Relaxed structures: Im-3m W(100) on R-3m BaGeF6(10-10)

5 cells of W(100) on 1 of BaGeF6(10-10), with [012] along [0001]; the film is strained by +2.9% and −0.1% in the plane and −0.9% along its normal. The learned potential PET-MAD placed the film on the substrate, for up to three pairs of terminations. DFT then relaxed up to 6 Å on each side of the interface, with the rest of the substrate held and the rest of the film rigid, and the same atoms of each slab alone.

The interface (9 Ba, 54 F, 9 Ge and 40 W atoms), relaxed in r2SCAN+rVV10:
112
Lattice="7.0581 0 0 0 7.2708 0 0 0 46.08" pbc="T T F"
F 4.658 -0.001 6.837
F 6.936 1.235 7.514
F 6.95 6.05 7.508
Ge 5.839 0.001 8.18
Ba 2.263 0.004 8.376
F 4.768 5.995 8.948
F 4.759 1.268 8.953
F 0.053 3.642 8.981
F 2.269 2.406 9.538
F 2.269 4.872 9.543
F 6.872 0.002 9.7
Ge 1.195 3.638 10.327
Ba 4.772 3.637 10.371
F 2.435 0.002 11.065
F 0.179 2.378 11.128
F 0.178 4.895 11.131
F 2.341 3.635 11.72
F 4.593 1.245 11.773
F 4.596 6.026 11.77
Ba 7.042 0.003 12.46
Ge 3.525 7.27 12.51
F 2.45 1.254 13.225
F 4.803 3.635 13.152
F 2.45 6.017 13.225
F 4.608 0 13.949
F 6.961 2.381 13.876
F 6.961 4.889 13.876
Ba 2.353 3.635 14.6
Ge 5.882 3.635 14.6
F 0.098 0 15.251
F 4.803 2.381 15.324
F 4.803 4.889 15.324
F 2.255 1.254 15.975
F 6.961 3.635 16.048
F 2.255 6.017 15.975
Ge 1.176 0 16.699
Ba 4.705 0 16.699
F 0.098 1.254 17.423
F 2.45 3.635 17.35
F 0.098 6.017 17.423
F 2.255 0 18.147
F 4.608 2.381 18.074
F 4.608 4.889 18.074
Ba 0 3.635 18.798
Ge 3.529 3.635 18.798
F 4.803 0 19.449
F 2.45 2.381 19.522
F 2.45 4.889 19.522
F 6.961 1.254 20.173
F 4.608 3.635 20.246
F 6.961 6.017 20.173
Ge 5.882 0.007 20.891
Ba 2.349 7.262 20.902
F 4.806 1.264 21.588
F 4.801 6.032 21.619
F 0.059 3.57 21.656
F 2.199 4.841 22.214
F 6.95 0 22.341
F 2.224 2.322 22.315
Ba 4.688 3.671 22.993
Ge 1.191 3.6 23.069
F 2.415 7.11 23.697
F 0.105 4.86 23.799
F 0.137 2.368 23.869
F 4.497 1.319 24.222
F 2.345 3.697 24.407
F 4.646 6.055 24.408
Ge 3.552 0.064 25.069
Ba 0.103 7.184 25.108
F 2.413 1.243 25.803
F 2.665 6.08 26.059
F 4.851 0.262 26.357
W 1.348 1.893 28.323
W 2.591 5.764 28.346
W 5.398 0.166 28.436
W 4.153 3.319 28.369
W 6.822 4.205 28.359
W 0.517 6.704 29.742
W 3.346 0.886 29.789
W 6.178 2.26 29.824
W 1.943 3.807 29.847
W 4.76 5.299 29.818
W 1.226 1.586 31.417
W 4.053 3.072 31.417
W 6.889 4.519 31.405
W 2.643 5.988 31.422
W 5.468 0.15 31.452
W 3.348 0.883 32.96
W 6.178 2.327 32.954
W 1.937 3.792 32.958
W 4.754 5.247 32.953
W 0.519 6.694 32.954
W 5.466 0.154 34.553
W 1.232 1.608 34.553
W 4.055 3.062 34.553
W 6.878 4.516 34.553
W 2.643 5.97 34.553
W 3.349 0.881 36.075
W 6.173 2.336 36.075
W 1.938 3.79 36.075
W 4.761 5.244 36.075
W 0.526 6.698 36.075
W 5.469 0.155 37.721
W 1.234 1.609 37.721
W 4.058 3.063 37.721
W 6.881 4.517 37.721
W 2.646 5.971 37.721
W 3.354 0.881 39.079
W 6.178 2.335 39.079
W 1.943 3.789 39.079
W 4.766 5.243 39.079
W 0.531 6.698 39.079

The slab of R-3m BaGeF6(10-10) alone (9 Ba, 54 F and 9 Ge atoms), relaxed in r2SCAN+rVV10:
72
Lattice="7.0581 0 0 0 7.2708 0 0 0 33.6" pbc="T T F"
F 4.658 -0.001 6.938
F 6.936 1.235 7.615
F 6.95 6.05 7.609
Ge 5.839 0.001 8.281
Ba 2.263 0.004 8.477
F 4.768 5.995 9.049
F 4.759 1.268 9.054
F 0.053 3.642 9.082
F 2.269 2.406 9.639
F 2.269 4.872 9.644
F 6.872 0.002 9.802
Ge 1.195 3.638 10.428
Ba 4.772 3.637 10.472
F 2.435 0.002 11.166
F 0.179 2.378 11.229
F 0.178 4.895 11.232
F 2.341 3.635 11.821
F 4.593 1.245 11.874
F 4.596 6.026 11.871
Ba 7.042 0.003 12.561
Ge 3.525 7.27 12.611
F 2.45 1.254 13.326
F 4.803 3.635 13.254
F 2.45 6.017 13.326
F 6.961 2.381 13.977
F 6.961 4.889 13.977
F 4.608 0 14.05
Ba 2.353 3.635 14.701
Ge 5.882 3.635 14.701
F 0.098 0 15.352
F 4.803 2.381 15.425
F 4.803 4.889 15.425
F 2.255 1.254 16.076
F 6.961 3.635 16.149
F 2.255 6.017 16.076
Ge 1.176 0 16.8
Ba 4.705 0 16.8
F 0.098 1.254 17.524
F 2.45 3.635 17.451
F 0.098 6.017 17.524
F 2.255 0 18.248
F 4.608 2.381 18.175
F 4.608 4.889 18.175
Ba 0 3.635 18.899
Ge 3.529 3.635 18.899
F 4.803 0 19.55
F 2.45 2.381 19.623
F 2.45 4.889 19.623
F 6.961 1.254 20.274
F 4.608 3.635 20.347
F 6.961 6.017 20.274
Ba 2.365 0.003 21.041
Ge 5.885 0 20.99
F 4.816 1.246 21.729
F 4.815 6.025 21.728
F 0.012 3.635 21.783
F 6.973 0 22.436
F 2.178 2.379 22.369
F 2.174 4.894 22.37
Ba 4.636 3.638 23.129
Ge 1.161 3.635 23.176
F 2.536 0.002 23.795
F 0.091 2.399 23.963
F 0.088 4.87 23.963
F 4.647 1.271 24.549
F 2.303 3.636 24.52
F 4.646 6 24.55
Ba 0.083 7.269 25.129
Ge 3.567 0.002 25.317
F 2.462 1.23 25.982
F 2.461 6.046 25.984
F 4.744 0 26.662

The strained slab of Im-3m W(100) alone (40 W atoms), relaxed in r2SCAN+rVV10:
40
Lattice="7.0581 0 0 0 7.2708 0 0 0 24" pbc="T T F"
W 1.631 1.162 6.674
W 4.455 2.616 6.674
W 0.22 4.071 6.674
W 3.043 5.525 6.674
W 5.866 6.979 6.674
W 3.748 0.436 8.027
W 6.571 1.89 8.027
W 2.337 3.345 8.027
W 5.16 4.799 8.027
W 0.925 6.253 8.027
W 1.631 1.163 9.671
W 4.454 2.617 9.671
W 0.219 4.072 9.671
W 3.042 5.526 9.671
W 5.865 6.98 9.671
W 3.748 0.436 11.193
W 6.571 1.89 11.193
W 2.336 3.345 11.193
W 5.159 4.799 11.193
W 0.924 6.253 11.193
W 1.63 1.163 12.795
W 4.454 2.618 12.795
W 0.219 4.072 12.795
W 3.042 5.526 12.795
W 5.865 6.98 12.795
W 3.748 0.437 14.317
W 6.571 1.891 14.317
W 2.336 3.345 14.317
W 5.16 4.799 14.317
W 0.925 6.254 14.317
W 1.633 1.165 15.962
W 4.456 2.619 15.962
W 0.221 4.073 15.962
W 3.045 5.527 15.962
W 5.868 6.981 15.962
W 3.753 0.436 17.321
W 6.576 1.891 17.321
W 2.342 3.345 17.321
W 5.165 4.799 17.321
W 0.93 6.253 17.321
